Relaxed structures from a DFT study of Ta(CH3O) adsorbed on Si-terminated TaSi2(10-12)

They can include metastable forms and reference structures, such as a clean host or a free molecule. Learned potentials proposed many of the starting structures, and made any amorphous part.

A slab (CH3OSi60Ta28), relaxed in rev-vdW-DF2 with the first 45 atoms held:
93
Lattice="14.3049 0 0 -4.6427 10.6756 0 0 0 25" pbc="T T F"
Si 10.787 1.638 6
Si 6.519 2.264 6.038
Si -0.298 5.197 6
Si 9.74 5.822 6.038
Si 2.923 8.755 6
Si -1.344 9.381 6.038
Si 13.721 0.529 6.488
Si 2.636 4.087 6.488
Si 5.857 7.646 6.488
Ta 8.317 0.564 6.88
Si 4.068 1.101 6.86
Ta 11.538 4.123 6.88
Si 7.289 4.66 6.86
Ta 0.454 7.681 6.88
Si 10.509 8.218 6.86
Ta 0.257 3.004 7.31
Ta 3.478 6.563 7.31
Ta 6.698 10.121 7.31
Ta 1.67 0.107 7.74
Ta 4.891 3.665 7.74
Ta 8.112 7.224 7.74
Si 9.069 3.049 7.759
Si -2.015 6.607 7.759
Si 1.205 10.166 7.759
Si 12.182 1.921 8.132
Si 1.098 5.48 8.132
Si 4.319 9.038 8.132
Si 6.761 2.045 8.581
Si 2.493 2.671 8.62
Si 9.981 5.604 8.581
Si 5.714 6.229 8.62
Si -1.103 9.162 8.581
Si 8.935 9.788 8.62
Si 9.695 0.936 9.069
Si -1.389 4.494 9.069
Si 1.831 8.053 9.069
Si 0.042 1.508 9.442
Si 3.263 5.067 9.442
Si 6.483 8.625 9.442
Ta 4.291 0.971 9.461
Ta 7.512 4.53 9.461
Ta 10.733 8.088 9.461
Ta 10.536 3.411 9.891
Ta -0.548 6.97 9.891
Ta 2.672 10.528 9.891
Ta 11.948 0.528 10.318
Si 5.049 3.437 10.31
Ta 0.869 4.045 10.296
Si 8.26 6.998 10.312
Ta 4.08 7.634 10.315
Si -2.814 10.555 10.309
Si 8.183 2.321 10.705
Si 11.381 5.869 10.698
Si 0.314 9.442 10.718
Si 2.716 2.445 11.235
Si 12.768 3.056 11.171
Si 1.701 6.643 11.176
Si 4.914 10.209 11.18
Si 5.922 6.018 11.264
Si 9.139 9.575 11.262
Si 5.643 1.351 11.722
Si 8.871 4.913 11.712
Si -2.202 8.474 11.71
Ta 0.306 1.409 12.018
Ta 3.505 4.963 12.021
Si -0.738 5.453 11.956
Ta 6.729 8.529 12.029
Si 10.402 1.933 12.249
Si 2.521 9.042 12.216
Ta 3.314 0.228 12.393
Ta 6.548 3.786 12.385
Ta 9.763 7.347 12.401
Ta 7.901 0.912 12.848
Ta 11.154 4.498 12.883
Si 4.345 7.417 12.948
Ta 0.032 7.976 12.852
Si 12.221 0.323 12.953
Si 1.107 3.871 12.959
Si 4.125 2.677 13.229
Si 7.378 6.232 13.245
Si -3.704 9.791 13.235
Si 12.991 2.824 13.596
Si 8.858 3.317 13.626
Si 1.764 6.201 13.605
Si 4.926 9.798 13.591
Si 0.985 10.412 13.629
Si -2.358 6.881 13.706
Ta -0.539 5.29 14.544
O -0.353 5.043 16.39
C -0.125 4.897 17.77
H 0.933 5.096 17.997
H -0.376 3.871 18.078
H -0.756 5.606 18.326

A slab (CH3OSi60Ta28), relaxed in rev-vdW-DF2 with the first 45 atoms held:
93
Lattice="14.3049 0 0 -4.6427 10.6756 0 0 0 25" pbc="T T F"
Si 10.787 1.638 6
Si 6.519 2.264 6.038
Si -0.298 5.197 6
Si 9.74 5.822 6.038
Si 2.923 8.755 6
Si -1.344 9.381 6.038
Si 13.721 0.529 6.488
Si 2.636 4.087 6.488
Si 5.857 7.646 6.488
Ta 8.317 0.564 6.88
Si 4.068 1.101 6.86
Ta 11.538 4.123 6.88
Si 7.289 4.66 6.86
Ta 0.454 7.681 6.88
Si 10.509 8.218 6.86
Ta 0.257 3.004 7.31
Ta 3.478 6.563 7.31
Ta 6.698 10.121 7.31
Ta 1.67 0.107 7.74
Ta 4.891 3.665 7.74
Ta 8.112 7.224 7.74
Si 9.069 3.049 7.759
Si -2.015 6.607 7.759
Si 1.205 10.166 7.759
Si 12.182 1.921 8.132
Si 1.098 5.48 8.132
Si 4.319 9.038 8.132
Si 6.761 2.045 8.581
Si 2.493 2.671 8.62
Si 9.981 5.604 8.581
Si 5.714 6.229 8.62
Si -1.103 9.162 8.581
Si 8.935 9.788 8.62
Si 9.695 0.936 9.069
Si -1.389 4.494 9.069
Si 1.831 8.053 9.069
Si 0.042 1.508 9.442
Si 3.263 5.067 9.442
Si 6.483 8.625 9.442
Ta 4.291 0.971 9.461
Ta 7.512 4.53 9.461
Ta 10.733 8.088 9.461
Ta 10.536 3.411 9.891
Ta -0.548 6.97 9.891
Ta 2.672 10.528 9.891
Ta 11.953 0.487 10.296
Si 5.039 3.439 10.312
Ta 0.859 4.076 10.315
Si 8.27 6.996 10.309
Ta 4.084 7.645 10.318
Si -2.815 10.554 10.31
Si 8.16 2.311 10.698
Si 11.398 5.884 10.718
Si 0.319 9.438 10.705
Si 12.785 3.085 11.176
Si 1.693 6.65 11.18
Si 9.158 9.562 11.235
Si 4.904 10.173 11.171
Si 2.702 2.459 11.264
Si 5.919 6.017 11.262
Si 5.651 1.355 11.712
Si 8.882 4.915 11.711
Si -2.22 8.468 11.722
Ta 0.284 1.404 12.02
Si 10.346 1.895 11.956
Ta 3.508 4.97 12.029
Ta 6.747 8.527 12.018
Si -0.7 5.483 12.216
Si 2.539 9.05 12.249
Ta 3.327 0.227 12.385
Ta 6.542 3.789 12.401
Ta 9.756 7.345 12.393
Ta 0.037 8.029 12.848
Ta 7.933 0.94 12.883
Si 1.124 3.859 12.948
Ta 11.117 4.417 12.852
Si 12.192 0.313 12.958
Si 4.357 7.44 12.953
Si 4.157 2.673 13.245
Si 7.38 6.233 13.235
Si -3.738 9.795 13.229
Si 12.85 2.644 13.604
Si 1.706 6.24 13.591
Si -2.236 6.853 13.629
Si 5.127 9.941 13.596
Si 0.995 10.434 13.626
Si 8.726 3.322 13.706
Ta 10.547 1.732 14.543
O 10.743 1.476 16.387
C 10.988 1.31 17.762
H 10.861 0.251 18.033
H 12.016 1.625 17.999
H 10.278 1.919 18.341

A slab (CH3OSi60Ta28), relaxed in rev-vdW-DF2 with the first 45 atoms held:
93
Lattice="14.3049 0 0 -4.6427 10.6756 0 0 0 25" pbc="T T F"
Si 10.787 1.638 6
Si 6.519 2.264 6.038
Si -0.298 5.197 6
Si 9.74 5.822 6.038
Si 2.923 8.755 6
Si -1.344 9.381 6.038
Si 13.721 0.529 6.488
Si 2.636 4.087 6.488
Si 5.857 7.646 6.488
Ta 8.317 0.564 6.88
Si 4.068 1.101 6.86
Ta 11.538 4.123 6.88
Si 7.289 4.66 6.86
Ta 0.454 7.681 6.88
Si 10.509 8.218 6.86
Ta 0.257 3.004 7.31
Ta 3.478 6.563 7.31
Ta 6.698 10.121 7.31
Ta 1.67 0.107 7.74
Ta 4.891 3.665 7.74
Ta 8.112 7.224 7.74
Si 9.069 3.049 7.759
Si -2.015 6.607 7.759
Si 1.205 10.166 7.759
Si 12.182 1.921 8.132
Si 1.098 5.48 8.132
Si 4.319 9.038 8.132
Si 6.761 2.045 8.581
Si 2.493 2.671 8.62
Si 9.981 5.604 8.581
Si 5.714 6.229 8.62
Si -1.103 9.162 8.581
Si 8.935 9.788 8.62
Si 9.695 0.936 9.069
Si -1.389 4.494 9.069
Si 1.831 8.053 9.069
Si 0.042 1.508 9.442
Si 3.263 5.067 9.442
Si 6.483 8.625 9.442
Ta 4.291 0.971 9.461
Ta 7.512 4.53 9.461
Ta 10.733 8.088 9.461
Ta 10.536 3.411 9.891
Ta -0.548 6.97 9.891
Ta 2.672 10.528 9.891
Ta 11.953 0.487 10.296
Si 5.039 3.439 10.312
Ta 0.859 4.076 10.315
Si 8.27 6.996 10.309
Ta 4.084 7.644 10.318
Si -2.815 10.555 10.31
Si 8.16 2.311 10.698
Si 11.398 5.884 10.718
Si 0.319 9.438 10.705
Si 12.785 3.085 11.177
Si 1.693 6.65 11.181
Si 9.158 9.562 11.235
Si 4.905 10.173 11.17
Si 2.701 2.459 11.264
Si 5.919 6.016 11.262
Si 5.651 1.355 11.712
Si 8.882 4.915 11.711
Si -2.22 8.468 11.722
Ta 0.283 1.404 12.021
Si 10.346 1.895 11.956
Ta 3.508 4.97 12.029
Ta 6.747 8.526 12.017
Si -0.7 5.483 12.216
Si 2.539 9.05 12.248
Ta 3.327 0.227 12.385
Ta 6.542 3.788 12.401
Ta 9.756 7.345 12.393
Ta 0.038 8.029 12.848
Ta 7.934 0.94 12.883
Si 1.125 3.857 12.948
Ta 11.117 4.418 12.851
Si 12.19 0.311 12.958
Si 4.357 7.439 12.953
Si 4.157 2.673 13.245
Si 7.38 6.232 13.235
Si -3.738 9.794 13.229
Si 12.845 2.64 13.606
Si 1.703 6.237 13.591
Si -2.235 6.853 13.629
Si 5.121 9.933 13.594
Si 0.995 10.434 13.626
Si 8.728 3.322 13.706
Ta 10.542 1.722 14.543
O 10.731 1.435 16.383
C 10.958 1.198 17.75
H 10.694 0.158 17.994
H 12.019 1.369 17.988
H 10.337 1.879 18.351

A slab (CH3OSi60Ta28), relaxed in rev-vdW-DF2 with the first 45 atoms held:
93
Lattice="14.3049 0 0 -4.6427 10.6756 0 0 0 25" pbc="T T F"
Si 10.787 1.638 6
Si 6.519 2.264 6.038
Si -0.298 5.197 6
Si 9.74 5.822 6.038
Si 2.923 8.755 6
Si -1.344 9.381 6.038
Si 13.721 0.529 6.488
Si 2.636 4.087 6.488
Si 5.857 7.646 6.488
Ta 8.317 0.564 6.88
Si 4.068 1.101 6.86
Ta 11.538 4.123 6.88
Si 7.289 4.66 6.86
Ta 0.454 7.681 6.88
Si 10.509 8.218 6.86
Ta 0.257 3.004 7.31
Ta 3.478 6.563 7.31
Ta 6.698 10.121 7.31
Ta 1.67 0.107 7.74
Ta 4.891 3.665 7.74
Ta 8.112 7.224 7.74
Si 9.069 3.049 7.759
Si -2.015 6.607 7.759
Si 1.205 10.166 7.759
Si 12.182 1.921 8.132
Si 1.098 5.48 8.132
Si 4.319 9.038 8.132
Si 6.761 2.045 8.581
Si 2.493 2.671 8.62
Si 9.981 5.604 8.581
Si 5.714 6.229 8.62
Si -1.103 9.162 8.581
Si 8.935 9.788 8.62
Si 9.695 0.936 9.069
Si -1.389 4.494 9.069
Si 1.831 8.053 9.069
Si 0.042 1.508 9.442
Si 3.263 5.067 9.442
Si 6.483 8.625 9.442
Ta 4.291 0.971 9.461
Ta 7.512 4.53 9.461
Ta 10.733 8.088 9.461
Ta 10.536 3.411 9.891
Ta -0.548 6.97 9.891
Ta 2.672 10.528 9.891
Ta 11.944 0.508 10.302
Si 5.04 3.439 10.303
Ta 0.854 4.068 10.294
Si 8.274 7.019 10.318
Ta 4.082 7.624 10.326
Si -2.815 10.567 10.31
Si 8.187 2.312 10.697
Si 11.407 5.872 10.694
Si 0.315 9.444 10.696
Si 5.97 6.014 11.109
Si 12.775 3.08 11.174
Si 1.695 6.614 11.163
Si 4.925 10.174 11.186
Si 2.701 2.473 11.27
Si 9.141 9.604 11.266
Si 8.894 4.926 11.609
Si 5.645 1.362 11.713
Si -2.192 8.492 11.708
Ta 0.295 1.419 12.032
Ta 3.545 4.968 12.049
Ta 6.734 8.484 12.041
Si 10.407 1.93 12.203
Si -0.686 5.465 12.206
Si 2.483 9.065 12.167
Ta 9.821 7.366 12.339
Ta 3.327 0.238 12.377
Ta 6.543 3.771 12.371
Ta 7.913 0.887 12.82
Ta 0.06 8.024 12.836
Si 1.149 3.857 12.934
Ta 11.112 4.486 12.871
Si 12.214 0.236 12.953
Si 4.291 7.431 12.998
Si -3.708 9.775 13.241
Si 4.158 2.646 13.258
Si 6.275 6.134 13.46
Si 12.752 2.627 13.58
Si 1.765 6.27 13.581
Si -2.176 6.869 13.631
Si 4.861 9.737 13.607
Si 1.004 10.435 13.627
Si 8.762 3.152 13.73
Ta 8.668 5.643 14.181
O 9.053 6.327 15.873
H 9.905 8.114 16.445
C 9.599 7.149 16.879
H 10.478 6.653 17.319
H 8.847 7.317 17.664

A slab (CH3OSi60Ta28), relaxed in rev-vdW-DF2 with the first 45 atoms held:
93
Lattice="14.3049 0 0 -4.6427 10.6756 0 0 0 25" pbc="T T F"
Si 10.787 1.638 6
Si 6.519 2.264 6.038
Si -0.298 5.197 6
Si 9.74 5.822 6.038
Si 2.923 8.755 6
Si -1.344 9.381 6.038
Si 13.721 0.529 6.488
Si 2.636 4.087 6.488
Si 5.857 7.646 6.488
Ta 8.317 0.564 6.88
Si 4.068 1.101 6.86
Ta 11.538 4.123 6.88
Si 7.289 4.66 6.86
Ta 0.454 7.681 6.88
Si 10.509 8.218 6.86
Ta 0.257 3.004 7.31
Ta 3.478 6.563 7.31
Ta 6.698 10.121 7.31
Ta 1.67 0.107 7.74
Ta 4.891 3.665 7.74
Ta 8.112 7.224 7.74
Si 9.069 3.049 7.759
Si -2.015 6.607 7.759
Si 1.205 10.166 7.759
Si 12.182 1.921 8.132
Si 1.098 5.48 8.132
Si 4.319 9.038 8.132
Si 6.761 2.045 8.581
Si 2.493 2.671 8.62
Si 9.981 5.604 8.581
Si 5.714 6.229 8.62
Si -1.103 9.162 8.581
Si 8.935 9.788 8.62
Si 9.695 0.936 9.069
Si -1.389 4.494 9.069
Si 1.831 8.053 9.069
Si 0.042 1.508 9.442
Si 3.263 5.067 9.442
Si 6.483 8.625 9.442
Ta 4.291 0.971 9.461
Ta 7.512 4.53 9.461
Ta 10.733 8.088 9.461
Ta 10.536 3.411 9.891
Ta -0.548 6.97 9.891
Ta 2.672 10.528 9.891
Ta 11.943 0.517 10.315
Si 5.049 3.438 10.309
Ta 0.864 4.086 10.318
Si 8.269 6.996 10.31
Ta 4.09 7.604 10.297
Si -2.825 10.556 10.312
Si 8.177 2.325 10.718
Si 11.404 5.88 10.705
Si 0.297 9.428 10.698
Si 12.777 3.092 11.181
Si 5.937 6.004 11.235
Si 1.684 6.615 11.17
Si 4.921 10.203 11.177
Si 2.698 2.458 11.262
Si 9.143 9.576 11.264
Si 5.661 1.357 11.71
Si 8.864 4.91 11.722
Si -2.213 8.472 11.712
Ta 0.287 1.412 12.029
Ta 3.526 4.968 12.017
Ta 6.725 8.521 12.021
Si 2.483 9.012 11.956
Si 10.384 1.924 12.216
Si -0.682 5.492 12.249
Ta 3.321 0.23 12.4
Ta 6.535 3.787 12.393
Ta 9.768 7.344 12.385
Ta 11.122 4.47 12.848
Si 12.209 0.298 12.949
Ta 7.895 0.859 12.851
Ta 0.07 8.057 12.883
Si 1.136 3.881 12.953
Si 4.326 7.427 12.959
Si 4.159 2.674 13.235
Si 7.346 6.236 13.229
Si -3.707 9.791 13.245
Si 12.787 2.678 13.591
Si 8.849 3.295 13.629
Si 1.903 6.377 13.595
Si -2.225 6.876 13.626
Si 4.98 9.756 13.607
Si 0.863 10.442 13.706
Ta 2.675 8.842 14.543
O 2.843 8.582 16.389
C 3.032 8.399 17.77
H 2.807 7.355 18.038
H 4.075 8.626 18.038
H 2.361 9.068 18.328
